Relaxed surfaces of BaZn7O8 (P3m1)

Miller indices refer to the conventional cell with roughly a = 6.7 Å, c = 5.4 Å. A slab's termination, or an adsorbate's site, needn't be the most stable one. Unless it was free, the lattice is the bulk crystal's, which may come from another functional.

A (11-20) slab (4 Ba, 32 O and 28 Zn atoms), relaxed in r2SCAN:
64
Lattice="5.4202 0 0 0 11.556 0 0 0 29.1787" pbc="T T F"
O 4.575 10.767 7.879
O 1.812 8.831 8.297
Zn 2.823 10.398 8.42
Zn 5.376 9.138 8.463
Ba 5.161 5.328 8.978
Zn 5.314 0.177 9.396
O 4.571 7.695 9.466
O 2.166 5.708 9.647
Zn 2.559 7.596 9.628
O 1.881 0.058 9.735
O 4.636 1.897 9.979
Zn 2.781 1.676 10.258
O 4.557 10.265 10.693
Zn 5.29 8.46 11.155
Zn 2.693 10.385 11.237
O 4.636 4.849 11.338
Zn 2.633 4.876 11.33
O 1.875 8.604 11.329
O 1.926 2.932 11.442
Zn 5.343 3.047 11.444
Ba 0.027 11.545 12.659
O 2.592 0.018 12.86
Zn 5.358 5.806 12.888
Zn 2.633 7.679 12.917
O 4.66 7.725 12.889
O 1.956 5.802 12.997
Zn 2.713 2.046 13.104
O 4.627 2.254 13.059
O 4.687 4.772 14.401
Zn 2.746 4.816 14.549
O 1.957 8.723 14.493
Zn 5.368 8.734 14.493
Zn 2.746 10.594 14.63
O 1.957 2.945 14.686
Zn 5.368 2.956 14.686
O 4.687 10.55 14.777
Zn 2.713 7.824 16.075
O 4.627 8.032 16.119
O 1.956 0.024 16.181
Zn 5.358 0.028 16.29
Zn 2.633 1.901 16.262
O 4.66 1.947 16.29
O 2.592 5.796 16.318
Ba 0.027 5.767 16.519
O 1.926 8.71 17.737
Zn 5.343 8.825 17.735
O 1.875 2.826 17.85
O 4.636 10.627 17.841
Zn 2.633 10.654 17.849
Zn 2.693 4.607 17.942
Zn 5.29 2.682 18.024
O 4.557 4.487 18.486
Zn 2.781 7.454 18.921
O 4.636 7.675 19.2
O 1.881 5.836 19.444
O 2.166 11.486 19.532
Zn 2.559 1.818 19.551
O 4.571 1.917 19.713
Zn 5.314 5.955 19.783
Ba 5.161 11.106 20.2
Zn 5.376 3.36 20.716
Zn 2.823 4.62 20.759
O 1.812 3.053 20.882
O 4.575 4.989 21.3

A (11-20) slab (4 Ba, 32 O and 28 Zn atoms), relaxed in r2SCAN with the first 32 atoms held:
64
Lattice="5.4202 0 0 0 11.556 0 0 0 27.7332" pbc="T T F"
O 4.582 4.666 11.236
Zn 2.67 4.769 11.413
O 1.907 2.879 11.511
Zn 5.31 2.892 11.488
O 1.907 8.657 11.476
Zn 5.31 8.67 11.498
Zn 2.67 10.547 11.574
O 4.582 10.444 11.751
O 1.907 0.02 13.161
Zn 2.601 1.926 13.161
O 4.651 1.926 13.161
Ba 0.049 5.778 13.161
O 2.567 5.778 13.161
Zn 2.67 7.797 13.161
O 4.582 8.001 13.161
Zn 5.31 11.55 13.161
O 4.582 10.444 14.572
Zn 2.67 10.547 14.749
O 1.907 2.879 14.812
Zn 5.31 2.892 14.834
O 1.907 8.657 14.847
Zn 5.31 8.67 14.824
Zn 2.67 4.769 14.91
O 4.582 4.666 15.087
Ba 0.049 0 16.497
O 2.567 0 16.497
Zn 2.67 2.019 16.497
O 4.582 2.223 16.497
O 1.907 5.798 16.497
Zn 5.31 5.772 16.497
Zn 2.601 7.704 16.497
O 4.651 7.704 16.497
O 4.399 9.973 7.687
O 4.526 4.987 8.154
Zn 5.252 8.462 8.314
O 1.813 2.943 8.395
O 1.687 8.49 8.448
Zn 2.707 10.041 8.402
Zn 0.01 3.384 8.531
Zn 2.753 4.57 8.541
Ba 5.328 11.482 9.463
O 4.541 2.229 9.792
Zn 5.27 5.807 9.772
O 2.473 11.47 9.777
Zn 2.619 1.925 9.869
O 1.841 5.723 9.89
Zn 2.538 7.578 9.934
O 4.54 7.623 9.955
O 1.89 2.949 18.076
Zn 5.315 3.055 18.085
Zn 2.614 4.836 18.115
O 4.601 4.846 18.098
O 1.89 8.667 18.109
Zn 5.303 8.559 18.316
Zn 2.696 10.49 18.273
O 4.601 10.405 18.626
Zn 2.781 1.739 19.318
Zn 2.737 7.439 19.372
O 1.843 0.141 19.565
Zn 5.392 0.266 19.626
O 4.61 2.013 19.661
O 2.13 5.704 19.801
O 4.547 7.646 19.794
Ba 5.119 5.414 20.466
